Relaxed structures: F-43m GaAs(100) on Fm-3m SrO(100)

4 cells of GaAs(100) on 5 of SrO(100), with [01-1] along [01-3]; the film is strained by +1.9% and +1.9% in the plane and −1.8% along its normal. The learned potential PET-MAD placed the film on the substrate, for up to three pairs of terminations. DFT then relaxed up to 6 Å on each side of the interface, with the rest of the substrate held and the rest of the film rigid, and the same atoms of each slab alone.

The interface (32 As, 32 Ga, 35 O and 35 Sr atoms), relaxed in r2SCAN+rVV10:
134
Lattice="3.6408 7.2816 0 -7.2816 3.6408 0 0 0 51.2" pbc="T T F"
Sr 0 0 6.518
Sr -3.641 3.641 6.518
Sr 0 3.641 6.518
Sr -3.641 7.282 6.518
Sr 0 7.282 6.518
O -1.821 1.816 6.589
O -5.462 5.457 6.589
O -1.822 5.457 6.589
O 1.819 5.457 6.589
O -1.822 9.098 6.589
O -0.001 0.001 9.07
Sr -1.82 1.822 9.068
O -3.642 3.642 9.07
O -0.001 3.642 9.07
Sr -5.461 5.463 9.068
Sr -1.82 5.463 9.068
Sr 1.821 5.463 9.068
O -3.642 7.283 9.07
O -0.001 7.283 9.07
Sr -1.82 9.104 9.068
Sr 0 0 11.65
O -1.82 1.82 11.65
Sr -3.641 3.641 11.65
Sr 0 3.641 11.65
O -5.461 5.461 11.65
O -1.82 5.461 11.65
O 1.82 5.461 11.65
Sr -3.641 7.282 11.65
Sr 0 7.282 11.65
O -1.82 9.102 11.65
O 0 0 14.224
Sr -1.82 1.82 14.224
O -3.641 3.641 14.224
O 0 3.641 14.224
Sr -5.461 5.461 14.224
Sr -1.82 5.461 14.224
Sr 1.82 5.461 14.224
O -3.641 7.282 14.224
O 0 7.282 14.224
Sr -1.82 9.102 14.224
Sr 0 0 16.799
O -1.82 1.82 16.799
Sr -3.641 3.641 16.799
Sr 0 3.641 16.799
O -5.461 5.461 16.799
O -1.82 5.461 16.799
O 1.82 5.461 16.799
Sr -3.641 7.282 16.799
Sr 0 7.282 16.799
O -1.82 9.102 16.799
Sr -1.84 1.831 19.322
Sr -5.439 5.451 19.322
O -3.639 3.641 19.407
O -0.026 3.672 19.378
Sr -1.817 5.461 19.389
Sr 1.822 5.461 19.367
O -3.568 7.287 19.423
O -0.07 7.277 19.422
Sr -1.821 9.104 19.39
O -3.612 10.892 19.378
O -1.812 1.81 21.67
O -5.464 5.473 21.671
O 1.824 5.462 21.763
Sr -0.083 0.119 21.923
Sr 0.087 3.522 21.922
Sr -3.636 3.643 22.082
Sr -3.779 7.265 22.072
Sr 0.143 7.3 22.068
O -1.798 5.41 22.355
O -1.833 9.159 22.354
Ga -1.406 5.062 24.208
Ga -2.217 9.511 24.208
As -1.934 2.751 24.862
As -5.323 4.54 24.861
As 0.092 6.688 25.107
As -3.712 7.886 25.11
Ga 0.013 1.826 26.27
Ga 1.832 5.468 26.441
Ga -3.628 3.646 26.458
Ga -1.808 7.288 26.598
As 0.909 3.613 27.78
As 2.757 7.322 27.781
As -2.732 5.437 27.903
As -0.884 9.138 27.904
Ga -0.88 4.532 29.232
Ga -4.563 6.384 29.233
Ga 0.947 8.192 29.233
Ga -2.735 10.043 29.232
As -1.808 2.737 30.63
As -5.449 4.557 30.63
As 0.012 6.378 30.63
As -3.629 8.198 30.63
Ga 0.012 1.827 32.017
Ga -3.629 3.647 32.017
Ga 1.833 5.467 32.017
Ga -1.808 7.288 32.017
As 0.922 3.647 33.404
As -2.718 5.467 33.404
As 2.743 7.288 33.404
As -0.898 9.108 33.404
Ga -0.898 4.557 34.792
Ga -4.539 6.378 34.792
Ga 0.922 8.198 34.792
Ga -2.718 10.018 34.792
As -1.808 2.737 36.179
As -5.449 4.557 36.179
As 0.012 6.378 36.179
As -3.629 8.198 36.179
Ga 0.012 1.827 37.567
Ga -3.629 3.647 37.567
Ga 1.833 5.467 37.567
Ga -1.808 7.288 37.567
As 0.922 3.647 38.954
As -2.718 5.467 38.954
As 2.743 7.288 38.954
As -0.898 9.108 38.954
Ga -0.898 4.557 40.342
Ga -4.539 6.378 40.342
Ga 0.922 8.198 40.342
Ga -2.718 10.018 40.342
As -1.808 2.74 41.719
As -5.452 4.556 41.719
As 0.009 6.377 41.719
As -3.628 8.201 41.719
Ga 0.011 1.833 43.143
Ga -3.628 3.65 43.142
Ga 1.833 5.47 43.142
Ga -1.81 7.294 43.143
As 0.691 3.768 44.624
As -2.487 5.359 44.624
As 2.974 7.179 44.624
As -1.129 9.229 44.624
Ga -4.542 6.378 44.709
Ga 0.92 8.198 44.709

The strained slab of F-43m GaAs(100) alone (32 As and 32 Ga atoms), relaxed in r2SCAN+rVV10:
64
Lattice="3.6408 7.2816 0 -7.2816 3.6408 0 0 0 33.6" pbc="T T F"
Ga -0.893 4.561 6.813
Ga -2.714 10.022 6.814
As -1.924 2.502 6.934
As -5.325 4.8 6.935
As 0.136 6.62 6.933
As -3.744 7.963 6.936
Ga 0.016 1.83 8.437
Ga -3.625 3.65 8.437
Ga 1.836 5.471 8.437
Ga -1.804 7.29 8.437
As 0.928 3.649 9.856
As -2.716 5.471 9.856
As 2.745 7.292 9.856
As -0.892 9.11 9.856
Ga -0.894 4.56 11.245
Ga -4.535 6.38 11.247
Ga 0.926 8.2 11.247
Ga -2.715 10.021 11.245
As -1.805 2.739 12.639
As -5.445 4.56 12.639
As 0.016 6.38 12.639
As -3.625 8.201 12.639
Ga 0.016 1.829 14.026
Ga -3.625 3.65 14.026
Ga 1.836 5.47 14.026
Ga -1.805 7.29 14.026
As 0.926 3.65 15.414
As -2.715 5.47 15.414
As 2.746 7.29 15.414
As -0.894 9.111 15.414
Ga -0.894 4.56 16.801
Ga -4.535 6.38 16.801
Ga 0.926 8.201 16.801
Ga -2.715 10.021 16.801
As -1.805 2.739 18.189
As -5.445 4.56 18.189
As 0.016 6.38 18.189
As -3.625 8.201 18.189
Ga 0.016 1.829 19.576
Ga -3.625 3.65 19.576
Ga 1.836 5.47 19.576
Ga -1.805 7.29 19.576
As 0.926 3.65 20.963
As -2.715 5.47 20.963
As 2.746 7.29 20.963
As -0.894 9.111 20.963
Ga -0.894 4.56 22.351
Ga -4.535 6.38 22.351
Ga 0.926 8.201 22.351
Ga -2.715 10.021 22.351
As -1.805 2.742 23.729
As -5.449 4.559 23.729
As 0.013 6.379 23.729
As -3.625 8.204 23.729
Ga 0.014 1.835 25.152
Ga -3.624 3.652 25.151
Ga 1.837 5.473 25.151
Ga -1.806 7.297 25.152
As 0.695 3.77 26.634
As -2.483 5.361 26.633
As 2.978 7.181 26.633
As -1.126 9.231 26.634
Ga -4.538 6.38 26.719
Ga 0.923 8.201 26.719

The interface (32 As, 32 Ga, 35 O and 35 Sr atoms), relaxed in r2SCAN+rVV10:
134
Lattice="3.6408 7.2816 0 -7.2816 3.6408 0 0 0 56" pbc="T T F"
Sr 0 0 7.508
Sr -3.641 3.641 7.508
Sr 0 3.641 7.508
Sr -3.641 7.282 7.508
Sr 0 7.282 7.508
O -1.821 1.816 7.579
O -5.462 5.457 7.579
O -1.822 5.457 7.579
O 1.819 5.457 7.579
O -1.822 9.098 7.579
O -0.001 0.001 10.06
Sr -1.82 1.822 10.058
O -3.642 3.642 10.06
O -0.001 3.642 10.06
Sr -5.461 5.463 10.058
Sr -1.82 5.463 10.058
Sr 1.821 5.463 10.058
O -3.642 7.283 10.06
O -0.001 7.283 10.06
Sr -1.82 9.104 10.058
Sr 0 0 12.64
O -1.82 1.82 12.64
Sr -3.641 3.641 12.64
Sr 0 3.641 12.64
O -5.461 5.461 12.64
O -1.82 5.461 12.64
O 1.82 5.461 12.64
Sr -3.641 7.282 12.64
Sr 0 7.282 12.64
O -1.82 9.102 12.64
O 0 0 15.214
Sr -1.82 1.82 15.214
O -3.641 3.641 15.214
O 0 3.641 15.214
Sr -5.461 5.461 15.214
Sr -1.82 5.461 15.214
Sr 1.82 5.461 15.214
O -3.641 7.282 15.214
O 0 7.282 15.214
Sr -1.82 9.102 15.214
Sr 0 0 17.789
O -1.82 1.82 17.789
Sr -3.641 3.641 17.789
Sr 0 3.641 17.789
O -5.461 5.461 17.789
O -1.82 5.461 17.789
O 1.82 5.461 17.789
Sr -3.641 7.282 17.789
Sr 0 7.282 17.789
O -1.82 9.102 17.789
Sr -5.449 5.46 20.336
Sr -1.804 5.45 20.348
Sr 1.833 5.47 20.347
O -3.62 7.285 20.349
O -0.005 0.005 20.396
Sr -1.804 1.82 20.37
O -3.602 3.621 20.401
O 0.002 3.617 20.386
O 0.038 7.304 20.405
Sr -1.781 9.098 20.351
O -5.483 5.443 22.744
O -1.755 5.427 22.769
O 1.852 5.466 22.798
O -1.765 9.099 22.811
Sr 0.128 3.7 22.944
Sr -3.603 7.307 22.883
Sr -3.531 10.81 22.941
O -1.811 1.799 23.042
Sr -3.678 3.755 22.989
Sr -0.061 7.21 22.991
As -1.599 1.786 24.931
As -3.97 5.809 25.589
Ga -0.745 0.545 27.004
Ga -2.981 1.687 26.987
Ga -2.227 5.777 27.13
Ga -5.069 7.147 27.139
As 2.76 5.624 28.205
As -0.852 7.441 28.241
As 0.852 1.91 28.341
As -2.693 3.729 28.356
Ga -4.539 4.677 29.682
Ga 0.923 6.444 29.674
Ga -2.688 8.37 29.652
Ga -0.896 2.851 29.768
As -1.808 0.993 31.096
As -5.426 2.867 31.094
As 0.03 4.668 31.117
As -3.603 6.52 31.062
Ga 0.034 0.125 32.486
Ga -3.606 1.945 32.486
Ga 1.855 3.765 32.486
Ga -1.786 5.586 32.486
As 0.945 1.945 33.874
As -2.696 3.765 33.874
As 2.765 5.586 33.874
As -0.876 7.406 33.874
Ga -0.876 2.855 35.261
Ga -4.516 4.676 35.261
Ga 0.945 6.496 35.261
Ga -2.696 8.316 35.261
As -1.786 1.035 36.648
As -5.427 2.855 36.648
As 0.034 4.676 36.648
As -3.606 6.496 36.648
Ga 0.034 0.125 38.036
Ga -3.606 1.945 38.036
Ga 1.855 3.765 38.036
Ga -1.786 5.586 38.036
As 0.945 1.945 39.423
As -2.696 3.765 39.423
As 2.765 5.586 39.423
As -0.876 7.406 39.423
Ga -0.876 2.855 40.811
Ga -4.516 4.676 40.811
Ga 0.945 6.496 40.811
Ga -2.696 8.316 40.811
As -1.786 1.035 42.198
As -5.427 2.855 42.198
As 0.034 4.676 42.198
As -3.606 6.496 42.198
Ga 0.014 0.135 43.592
Ga -3.587 1.935 43.585
Ga 1.874 3.756 43.585
Ga -1.807 5.596 43.592
As 0.943 1.95 44.997
As -2.696 3.762 44.998
As 2.765 5.582 44.998
As -0.877 7.411 44.997
Ga -0.642 3.318 46.29
Ga -4.75 4.208 46.281
Ga 0.711 6.028 46.281
Ga -2.463 8.78 46.29
As -5.482 2.886 48.059
As -0.021 4.706 48.059

The strained slab of F-43m GaAs(100) alone (32 As and 32 Ga atoms), relaxed in r2SCAN+rVV10:
64
Lattice="3.6408 7.2816 0 -7.2816 3.6408 0 0 0 35.84" pbc="T T F"
As -1.377 0.816 6.483
As -3.221 6.229 6.483
Ga -0.047 0.135 8.255
Ga -2.719 1.471 8.256
Ga -1.869 5.593 8.255
Ga -4.541 6.929 8.255
As -2.293 3.532 9.562
As -5.935 5.353 9.561
As -0.474 7.173 9.557
As -4.114 8.993 9.558
Ga -0.464 2.64 10.973
Ga -4.122 4.428 10.972
Ga 1.338 6.246 10.971
Ga -2.284 8.103 10.972
As -1.383 0.803 12.361
As -5.023 2.625 12.376
As 0.437 4.444 12.376
As -3.203 6.266 12.361
Ga -3.203 1.716 13.759
Ga -6.843 3.536 13.759
Ga -1.382 5.356 13.759
Ga -5.023 7.177 13.759
As -2.292 3.536 15.147
As -5.933 5.356 15.147
As -0.472 7.177 15.147
As -4.113 8.997 15.147
Ga -0.472 2.626 16.534
Ga -4.113 4.446 16.534
Ga 1.348 6.266 16.534
Ga -2.292 8.087 16.534
As -1.382 0.805 17.922
As -5.023 2.626 17.922
As 0.438 4.446 17.922
As -3.203 6.266 17.922
Ga -3.203 1.716 19.309
Ga -6.843 3.536 19.309
Ga -1.382 5.356 19.309
Ga -5.023 7.177 19.309
As -2.292 3.536 20.697
As -5.933 5.356 20.697
As -0.472 7.177 20.697
As -4.113 8.997 20.697
Ga -0.472 2.626 22.084
Ga -4.113 4.446 22.084
Ga 1.348 6.266 22.084
Ga -2.292 8.087 22.084
As -1.382 0.805 23.471
As -5.023 2.626 23.471
As 0.438 4.446 23.471
As -3.203 6.266 23.471
Ga -3.183 1.706 24.859
Ga -6.864 3.546 24.865
Ga -1.403 5.366 24.865
Ga -5.004 7.167 24.859
As -2.292 3.532 26.272
As -5.934 5.361 26.27
As -0.473 7.181 26.27
As -4.112 8.993 26.272
Ga -0.239 3.089 27.563
Ga -4.347 3.978 27.554
Ga 1.115 5.798 27.554
Ga -2.059 8.55 27.563
As -5.079 2.656 29.332
As 0.383 4.477 29.332
